Relaxed structures from a DFT study of these cases:
- tetrakis(dimethylamido)molybdenum adsorbed on a full inhibitor layer of (dimethylamino)trimethylsilane (bound by SiMe3(NMe2) + H* → SiC3H9* + C2H7N; 2.8 per nm²) on amorphous SiO2 with 4.1 OH per nm²
- the reaction O-H* + Mo(NMe2)4 → O-Mo(NMe2)3* + HNMe2 (Mo(NMe2)4 = tetrakis(dimethylamido)molybdenum) at a full inhibitor layer of (dimethylamino)trimethylsilane (bound by SiMe3(NMe2) + H* → SiC3H9* + C2H7N; 2.8 per nm²) on amorphous SiO2 with 4.1 OH per nm²
- the reaction O-[C3H9Si]* + Mo(NMe2)4 → O-Mo(NMe2)3* + [C3H9Si]NMe2 (Mo(NMe2)4 = tetrakis(dimethylamido)molybdenum) at a full inhibitor layer of (dimethylamino)trimethylsilane (bound by SiMe3(NMe2) + H* → SiC3H9* + C2H7N; 2.8 per nm²) on amorphous SiO2 with 4.1 OH per nm²
- tetrakis(dimethylamido)molybdenum adsorbed on a full inhibitor layer of (dimethylamino)trimethylsilane (bound by SiMe3(NMe2) + H* → SiC3H9* + C2H7N; 2.8 per nm²), less one molecule per cell, on amorphous SiO2 with 4.1 OH per nm²
- the reaction O-H* + Mo(NMe2)4 → O-Mo(NMe2)3* + HNMe2 (Mo(NMe2)4 = tetrakis(dimethylamido)molybdenum) at a full inhibitor layer of (dimethylamino)trimethylsilane (bound by SiMe3(NMe2) + H* → SiC3H9* + C2H7N; 2.8 per nm²), less one molecule per cell, on amorphous SiO2 with 4.1 OH per nm²
- the reaction O-[C3H9Si]* + Mo(NMe2)4 → O-Mo(NMe2)3* + [C3H9Si]NMe2 (Mo(NMe2)4 = tetrakis(dimethylamido)molybdenum) at a full inhibitor layer of (dimethylamino)trimethylsilane (bound by SiMe3(NMe2) + H* → SiC3H9* + C2H7N; 2.8 per nm²), less one molecule per cell, on amorphous SiO2 with 4.1 OH per nm²

They can include metastable forms and reference structures, such as a clean host or a free molecule. Learned potentials proposed many of the starting structures, and made any amorphous part.

A slab (C9H36O60Si32), relaxed in r2SCAN+rVV10 with the first 34 atoms held:
137
Lattice="12.0481 0 0 -0.1842 12.0409 0 0 0 27.5" pbc="T T F"
H 6.495 8.504 6
H 1.397 2.37 6.221
H 5.891 4.253 6.189
H 11.44 11.547 6.235
O 0.269 11.591 6.618
O 0.771 2.226 6.933
O 8.161 3.645 7.092
H 10.633 4.226 7.212
Si 6.606 3.958 7.436
Si 6.571 8.685 7.449
Si 0.771 0.764 7.654
O 7.192 10.182 7.743
H 2.94 4.14 7.884
Si 9.444 3.98 8.027
O 5.941 2.668 8.148
O 7.549 7.546 8.092
O 5.076 8.57 8.086
O 2.237 0.405 8.21
O 6.488 5.182 8.481
O 9.145 0.083 8.704
O 11.695 0.874 8.784
O 9.067 5.368 8.81
O 3.884 10.753 8.875
O 9.703 2.679 8.951
Si 7.654 6.183 8.968
Si 7.948 10.878 9
Si 3.326 0.06 9.347
Si 10.2 1.178 9.301
Si 4.285 9.267 9.312
O 8.806 9.659 9.647
O 2.968 8.441 9.835
O 6.863 11.426 10.101
O 5.329 9.28 10.562
O 2.308 11.819 10.685
Si 3.024 4.303 9.328
O 3.057 5.898 9.45
O 4.474 1.159 9.663
Si 5.363 2.511 9.658
O 4.383 3.736 9.996
O 1.805 3.622 10.152
O 7.31 6.461 10.519
Si 2.867 7.019 10.568
O 6.562 2.629 10.755
O 10.329 1.073 10.905
O 1.417 6.765 11.249
Si 9.199 9.484 11.22
O 10.672 10.037 11.516
O 11.747 3.243 11.553
O 4.137 7.039 11.588
Si 1.318 3.321 11.67
O 9.018 7.967 11.725
Si 7.098 11.477 11.715
O 9.064 3.164 11.814
Si 10.48 2.323 11.92
Si 4.976 8.405 11.924
Si 7.595 2.442 11.982
Si 7.671 7.093 11.958
Si 1.993 0.291 12.131
O 7.916 0.869 12.081
O 8.171 10.357 12.093
O 1.985 1.927 12.201
O 0.3 11.848 12.374
O 6.413 7.97 12.52
O 1.702 4.58 12.648
Si 1.178 6.133 12.728
O 5.861 11.272 12.736
Si 11.367 10.658 12.839
O 3.991 9.258 12.877
O 7.978 5.949 13.038
O 11.714 6.144 13.316
O 2.729 11.613 13.257
O 10.708 1.851 13.434
O 7.059 2.882 13.445
O 0.175 9.417 13.428
H 9.387 3.844 13.605
O 1.927 7.23 13.681
O 10.288 11.327 13.867
Si 3.356 10.283 13.959
Si 1.123 8.491 14.365
Si 5.918 11.355 14.385
Si 10.192 0.766 14.528
O 9.4 4.253 14.48
Si 8.616 5.69 14.5
H 4.129 3.413 14.688
O 6.095 0.869 14.804
Si 7.249 1.997 14.821
O 8.66 1.196 14.866
H 5.014 4.924 14.946
Si 11.307 6.485 14.885
O 9.725 6.828 14.85
O 2.272 9.499 14.886
O 4.523 10.761 14.948
H 1.986 1.478 14.971
O 7.152 10.547 14.994
H 0.984 2.933 15.078
C 4.435 4.141 15.443
O 0.116 7.772 15.414
C 1.483 2.157 15.664
H 11.154 4.462 15.666
O 7.518 5.659 15.674
H 9.647 9.075 15.685
H 3.527 4.604 15.84
O 11.001 0.875 15.893
O 11.68 5.248 15.862
H 7.365 4.745 15.966
O 6.94 2.943 16.096
H 2.258 2.65 16.25
H 6.639 7.748 16.294
Si 7.55 10.046 16.543
C 9.359 9.648 16.564
H 9.969 10.554 16.596
H 1.1 11.037 16.578
H 4.384 1.103 16.834
Si 0.299 1.256 16.778
Si 5.448 3.363 16.796
H 5.419 8.875 16.906
C 6.473 8.593 16.962
H 9.607 9.048 17.444
C 0.856 11.712 17.402
H 7.927 0.307 17.478
C 4.628 1.879 17.56
C 7.182 11.442 17.722
H 6.118 11.684 17.718
H 6.155 5.548 17.769
H 11.451 3.311 17.856
H 1.784 11.906 17.946
H 3.701 2.2 18.043
H 6.675 8.249 17.98
C 5.848 4.574 18.149
H 0.177 11.185 18.075
C 11.795 2.33 18.191
H 5.263 1.448 18.336
H 10.981 1.856 18.744
H 7.448 11.15 18.742
H 6.643 4.191 18.794
H 4.962 4.723 18.772
H 0.571 2.496 18.89

A slab (C9H36O60Si32), relaxed in r2SCAN+rVV10 with the first 34 atoms held:
137
Lattice="12.0481 0 0 -0.1842 12.0409 0 0 0 27.5" pbc="T T F"
H 6.495 8.504 6
H 1.397 2.37 6.221
H 5.891 4.253 6.189
H 11.44 11.547 6.235
O 0.269 11.591 6.618
O 0.771 2.226 6.933
O 8.161 3.645 7.092
H 10.633 4.226 7.212
Si 6.606 3.958 7.436
Si 6.571 8.685 7.449
Si 0.771 0.764 7.654
O 7.192 10.182 7.743
H 2.94 4.14 7.884
Si 9.444 3.98 8.027
O 5.941 2.668 8.148
O 7.549 7.546 8.092
O 5.076 8.57 8.086
O 2.237 0.405 8.21
O 6.488 5.182 8.481
O 9.145 0.083 8.704
O 11.695 0.874 8.784
O 9.067 5.368 8.81
O 3.884 10.753 8.875
O 9.703 2.679 8.951
Si 7.654 6.183 8.968
Si 7.948 10.878 9
Si 3.326 0.06 9.347
Si 10.2 1.178 9.301
Si 4.285 9.267 9.312
O 8.806 9.659 9.647
O 2.968 8.441 9.835
O 6.863 11.426 10.101
O 5.329 9.28 10.562
O 2.308 11.819 10.685
Si 3.024 4.303 9.328
O 3.057 5.898 9.448
O 4.475 1.159 9.662
Si 5.363 2.511 9.658
O 4.382 3.736 9.996
O 1.805 3.621 10.153
O 7.31 6.462 10.518
Si 2.868 7.018 10.566
O 6.562 2.63 10.756
O 10.329 1.073 10.904
O 1.418 6.764 11.246
Si 9.198 9.484 11.22
O 10.671 10.038 11.517
O 11.747 3.241 11.552
O 4.139 7.037 11.585
Si 1.317 3.319 11.67
O 9.017 7.967 11.724
Si 7.096 11.477 11.715
O 9.064 3.162 11.817
Si 10.48 2.321 11.922
Si 4.977 8.403 11.924
Si 7.594 2.442 11.984
Si 7.672 7.092 11.957
Si 1.993 0.289 12.131
O 7.916 0.869 12.078
O 8.168 10.356 12.094
O 1.983 1.926 12.201
O 0.3 11.844 12.373
O 6.414 7.968 12.52
O 1.701 4.579 12.647
Si 1.177 6.132 12.725
O 5.858 11.278 12.737
Si 11.367 10.656 12.84
O 3.991 9.255 12.878
O 7.982 5.946 13.034
O 11.711 6.147 13.307
O 2.729 11.607 13.255
O 10.711 1.847 13.436
O 7.055 2.879 13.447
O 0.173 9.413 13.428
H 9.381 3.84 13.6
O 1.927 7.228 13.677
O 10.289 11.326 13.868
Si 3.354 10.279 13.959
Si 1.122 8.487 14.364
Si 5.914 11.357 14.386
Si 10.19 0.764 14.53
O 9.395 4.245 14.477
Si 8.614 5.683 14.499
H 4.142 3.375 14.742
O 6.09 0.871 14.81
Si 7.247 1.995 14.823
O 8.656 1.19 14.858
Si 11.308 6.476 14.879
O 9.726 6.817 14.853
O 2.27 9.497 14.886
O 4.52 10.761 14.948
H 1.976 1.306 14.997
H 4.958 4.92 15.027
O 7.149 10.549 14.991
H 1.107 2.843 15.137
O 0.114 7.764 15.412
C 4.416 4.103 15.51
H 11.162 4.447 15.643
H 9.644 9.076 15.635
C 1.539 2.015 15.705
O 7.509 5.654 15.665
O 11.688 5.232 15.844
O 10.991 0.876 15.899
H 3.489 4.514 15.918
H 7.354 4.74 15.956
O 6.949 2.94 16.102
H 6.589 7.756 16.229
H 2.359 2.424 16.294
C 9.36 9.624 16.532
Si 7.552 10.027 16.53
H 9.969 10.528 16.586
H 0.997 10.939 16.681
Si 0.287 1.203 16.809
Si 5.472 3.343 16.841
H 4.446 1.063 16.925
C 6.466 8.577 16.935
H 5.416 8.881 16.929
H 9.614 8.999 17.393
H 7.925 0.283 17.477
C 0.743 11.635 17.483
C 4.694 1.853 17.635
C 7.203 11.408 17.732
H 11.487 3.311 17.818
H 6.233 5.521 17.793
H 6.136 11.633 17.767
H 6.697 8.189 17.93
H 3.773 2.163 18.138
H 0.006 11.15 18.127
H 1.649 11.796 18.074
C 11.812 2.335 18.187
C 5.89 4.562 18.18
H 5.355 1.442 18.4
H 7.508 11.112 18.74
H 10.991 1.898 18.76
H 6.661 4.161 18.843
H 5 4.748 18.788
H 0.593 2.509 18.878

A slab (C17H60MoN4O60Si32), relaxed in r2SCAN+rVV10 with the first 34 atoms held:
174
Lattice="12.0481 0 0 -0.1842 12.0409 0 0 0 30" pbc="T T F"
H 6.495 8.504 6
H 1.397 2.37 6.221
H 5.891 4.253 6.189
H 11.44 11.547 6.236
O 0.269 11.591 6.618
O 0.771 2.226 6.933
O 8.161 3.645 7.092
H 10.633 4.226 7.212
Si 6.606 3.958 7.436
Si 6.571 8.685 7.449
Si 0.771 0.764 7.654
O 7.192 10.182 7.744
H 2.94 4.14 7.884
Si 9.444 3.98 8.027
O 5.941 2.668 8.148
O 7.549 7.546 8.092
O 5.076 8.57 8.086
O 2.237 0.405 8.21
O 6.488 5.182 8.481
O 9.145 0.083 8.704
O 11.695 0.874 8.784
O 9.067 5.368 8.81
O 3.884 10.753 8.875
O 9.703 2.679 8.951
Si 7.654 6.183 8.968
Si 7.948 10.878 9.001
Si 3.326 0.06 9.346
Si 10.2 1.178 9.301
Si 4.285 9.267 9.312
O 8.806 9.659 9.647
O 2.968 8.441 9.835
O 6.863 11.426 10.101
O 5.329 9.28 10.562
O 2.308 11.819 10.685
Si 3.021 4.299 9.332
O 3.09 5.893 9.47
O 4.488 1.147 9.664
Si 5.374 2.503 9.669
O 4.368 3.71 10.005
O 1.769 3.649 10.14
O 7.283 6.467 10.512
Si 2.875 7.024 10.571
O 6.562 2.628 10.792
O 10.315 1.033 10.901
O 1.415 6.794 11.228
Si 9.194 9.46 11.217
O 10.664 10.014 11.489
O 11.734 3.179 11.602
O 4.12 7.067 11.622
Si 1.296 3.332 11.66
O 9.001 7.941 11.721
Si 7.092 11.438 11.722
O 9.094 3.09 11.859
Si 4.952 8.442 11.937
Si 10.5 2.212 11.993
Si 7.61 2.394 12.01
Si 7.631 7.101 11.951
Si 1.949 0.332 12.092
O 7.913 0.823 12.071
O 8.171 10.327 12.105
O 2.011 1.961 12.178
O 0.237 11.923 12.241
O 6.399 8.013 12.509
O 1.668 4.605 12.622
Si 1.153 6.154 12.694
Si 11.435 10.651 12.757
O 5.883 11.223 12.78
O 3.957 9.322 12.865
O 7.857 5.943 13.041
O 0.426 9.461 13.132
O 11.666 6.221 13.208
H 9.442 3.952 13.346
O 2.614 11.651 13.257
O 10.753 1.699 13.486
O 7.126 2.775 13.512
O 1.918 7.194 13.699
Si 3.276 10.34 13.934
O 10.457 11.189 13.939
O 9.561 4.326 14.236
Si 1.145 8.537 14.245
Si 8.641 5.654 14.427
Si 5.874 11.249 14.432
Si 10.347 0.617 14.67
H 5.264 4.366 14.732
Si 11.24 6.64 14.746
O 9.647 6.893 14.747
Si 7.401 1.839 14.844
H 0.038 3.047 14.837
H 5.907 7.073 14.767
O 6.234 0.732 14.901
O 8.758 0.988 14.852
H 1.479 2.086 14.908
H 4.176 2.981 14.86
O 2.257 9.506 14.89
O 4.382 10.898 14.934
H 1.602 3.837 15.084
H 4.434 7.983 15.138
O 6.827 10.166 15.136
O -0.035 7.995 15.199
C 1 2.967 15.342
C 4.629 3.803 15.421
C 5.387 7.636 15.539
H 11.471 4.651 15.616
H 3.832 4.477 15.736
O 7.669 5.44 15.689
O 11.757 5.547 15.82
H 7.595 4.496 15.92
O 11.068 0.736 16.064
O 7.172 2.79 16.142
H 10.246 2.983 16.17
H 5.152 6.931 16.343
Si 6.379 9.02 16.293
H 8.81 8.575 16.398
H -0.097 10.341 16.5
H 2.383 0.839 16.758
Si 5.673 3.176 16.836
H 4.683 0.895 16.982
H 10.16 4.473 17.145
C 7.958 8.399 17.055
H 11.098 8.937 17.149
Si 0.94 2.731 17.192
C 10.209 3.381 17.178
H 7.903 7.325 17.238
H 7.571 0.149 17.317
H 4.229 9.739 17.304
H 8.71 11.023 17.254
H 0.982 0.122 17.393
C 11.732 9.788 17.414
C 1.631 1.014 17.537
H 3.066 3.901 17.546
H 9.29 3.019 17.633
C 5.277 9.775 17.607
C 4.99 1.669 17.684
H 6.289 5.436 17.687
H 1.722 4.991 17.837
H 0.623 9.374 17.814
H 5.518 10.813 17.836
C 8.156 11.685 17.914
N 11.374 2.935 17.966
C 2.081 3.972 18.003
H 8.146 8.9 18.004
C 6.008 4.479 18.125
Mo 11.125 0.537 18.24
H 4.127 1.947 18.291
H 5.728 1.235 18.361
N 11.056 10.642 18.359
N 9.227 0.61 18.538
H 2.132 0.938 18.498
H 5.383 9.201 18.533
H 5.112 4.629 18.733
H 7.64 11.084 18.676
H 7.671 2.006 18.771
H 6.812 4.168 18.797
H 11.636 4.818 18.916
H 2.204 3.816 19.075
H 9.899 9.057 19.141
C 11.425 3.775 19.174
C 8.457 1.517 19.357
C 10.549 9.872 19.481
H 10.457 3.75 19.678
H 1.08 11.228 19.709
H 9.086 2.292 19.786
H 0.132 3.418 19.868
H 11.372 9.406 20.042
N 11.864 0.681 20.076
H 7.963 0.977 20.179
H 9.99 10.514 20.161
C 0.777 11.922 20.491
H 1.828 0.513 20.742
H 10.507 1.999 21.005
C 11.372 1.389 21.239
H 0.538 11.344 21.394
H 0.091 2.04 21.688
H 11.078 0.669 22.018

A slab (C12H45MoN3O60Si31), relaxed in r2SCAN+rVV10 with the first 34 atoms held:
152
Lattice="12.0481 0 0 -0.1842 12.0409 0 0 0 30" pbc="T T F"
H 6.495 8.504 6
H 1.397 2.37 6.221
H 5.891 4.253 6.189
H 11.44 11.547 6.235
O 0.269 11.591 6.618
O 0.771 2.226 6.933
O 8.161 3.645 7.092
H 10.633 4.226 7.212
Si 6.606 3.958 7.436
Si 6.571 8.685 7.449
Si 0.771 0.764 7.654
O 7.192 10.182 7.744
H 2.94 4.14 7.884
Si 9.444 3.98 8.027
O 5.941 2.668 8.148
O 7.549 7.546 8.092
O 5.076 8.57 8.086
O 2.237 0.405 8.21
O 6.488 5.182 8.481
O 9.145 0.083 8.704
O 11.695 0.874 8.784
O 9.067 5.368 8.81
O 3.884 10.753 8.875
O 9.703 2.679 8.951
Si 7.654 6.183 8.968
Si 7.948 10.878 9.001
Si 3.326 0.06 9.346
Si 10.2 1.178 9.301
Si 4.285 9.267 9.312
O 8.806 9.659 9.647
O 2.968 8.441 9.835
O 6.863 11.426 10.101
O 5.329 9.28 10.562
O 2.308 11.819 10.685
Si 3.028 4.302 9.328
O 3.065 5.898 9.444
O 4.474 1.159 9.661
Si 5.364 2.509 9.659
O 4.386 3.736 9.996
O 1.81 3.624 10.156
O 7.307 6.461 10.518
Si 2.87 7.017 10.561
O 6.558 2.619 10.763
O 10.318 1.065 10.904
O 1.413 6.768 11.229
Si 9.193 9.48 11.223
O 11.739 3.234 11.527
O 10.66 10.041 11.528
O 4.135 7.037 11.587
Si 1.306 3.32 11.667
O 9.011 7.962 11.729
Si 7.092 11.47 11.713
O 9.057 3.158 11.804
Si 10.474 2.317 11.916
Si 4.971 8.405 11.924
Si 7.594 2.432 11.987
Si 7.664 7.088 11.96
Si 1.986 0.293 12.131
O 7.909 0.858 12.096
O 8.157 10.347 12.095
O 1.978 1.931 12.209
O 0.29 11.853 12.351
O 6.407 7.966 12.522
O 1.664 4.587 12.646
Si 1.15 6.143 12.704
O 5.839 11.26 12.715
Si 11.36 10.674 12.844
O 3.98 9.252 12.878
O 7.963 5.937 13.036
O 11.671 6.191 13.255
O 2.712 11.605 13.26
O 10.704 1.866 13.43
O 0.173 9.43 13.425
O 7.077 2.87 13.459
H 9.358 3.815 13.598
O 1.9 7.225 13.671
O 10.298 11.349 13.88
Si 3.34 10.277 13.959
Si 1.106 8.491 14.358
Si 5.912 11.331 14.361
O 9.382 4.227 14.472
Si 8.586 5.657 14.502
Si 10.248 0.791 14.566
H 4.107 3.003 14.595
O 6.133 0.838 14.788
Si 7.277 1.974 14.827
H 4.75 4.638 14.805
Si 11.283 6.486 14.836
O 8.705 1.214 14.922
O 9.695 6.792 14.862
O 2.265 9.485 14.891
O 7.141 10.504 14.948
O 4.515 10.759 14.942
C 4.281 3.798 15.325
O 0.083 7.768 15.395
H 9.613 9.098 15.433
H 11.225 4.418 15.465
H 3.305 4.132 15.687
O 11.702 5.211 15.747
O 7.479 5.615 15.667
O 11.152 0.923 15.862
H 7.279 4.7 15.929
O 6.895 2.91 16.098
H 6.505 7.74 16.142
C 9.365 9.526 16.401
Si 7.566 9.964 16.47
H 9.996 10.405 16.553
Si 5.342 3.203 16.732
H 4.596 0.835 16.831
C 6.453 8.536 16.887
H 1.12 3.726 16.985
H 5.417 8.877 16.952
H 9.622 8.787 17.163
H 10.51 3.504 17.349
H 1.885 11.966 17.301
H 1.449 10.25 17.363
H 8.082 0.176 17.462
C 4.629 1.679 17.522
H 5.882 5.475 17.61
Mo 11.639 1.209 17.73
H 8.795 3.279 17.691
C 7.291 11.338 17.698
H 6.242 11.636 17.742
H 3.6 1.888 17.832
H 6.726 8.095 17.85
C 1.435 11.191 17.924
C 1.363 3.617 18.041
C 5.598 4.51 18.032
C 9.795 3.218 18.134
H 2.439 3.803 18.164
N 0.072 11.559 18.298
H 5.19 1.382 18.411
N 1.018 2.292 18.511
H 11.524 9.544 18.487
N 10.083 1.87 18.615
H 0.836 4.409 18.595
H 4.676 4.652 18.601
H 6.375 4.205 18.739
H 7.577 11 18.698
H 2.066 11.066 18.814
H 9.882 3.966 18.932
C 11.456 10.497 19.027
H 10.404 10.743 19.166
H 8.226 1.523 19.538
C 9.299 1.504 19.77
C 1.425 2.099 19.895
H 2.508 2.25 20.006
H -0.126 10.355 20.012
H 9.561 0.498 20.095
H 1.183 1.09 20.231
H 9.471 2.2 20.604
H 0.927 2.813 20.568

A molecule (C5H15NSi), relaxed in r2SCAN+rVV10:
22
C5H15NSi
Si 0.415 -0.449 -0.202
C -0.203 -1.427 -1.669
H -1.079 -2.026 -1.413
H -0.464 -0.79 -2.516
H 0.578 -2.111 -2.01
C 1.829 0.653 -0.756
H 2.654 0.069 -1.174
H 2.23 1.233 0.08
H 1.504 1.36 -1.522
C 1.053 -1.611 1.116
H 1.524 -1.083 1.947
H 1.808 -2.279 0.694
H 0.249 -2.227 1.522
C -0.709 1.219 1.674
N -0.908 0.458 0.456
C -1.911 1.063 -0.396
H -0.368 2.249 1.481
H 0.029 0.735 2.315
H -1.646 1.287 2.241
H -2.864 1.144 0.14
H -2.083 0.455 -1.283
H -1.636 2.079 -0.724
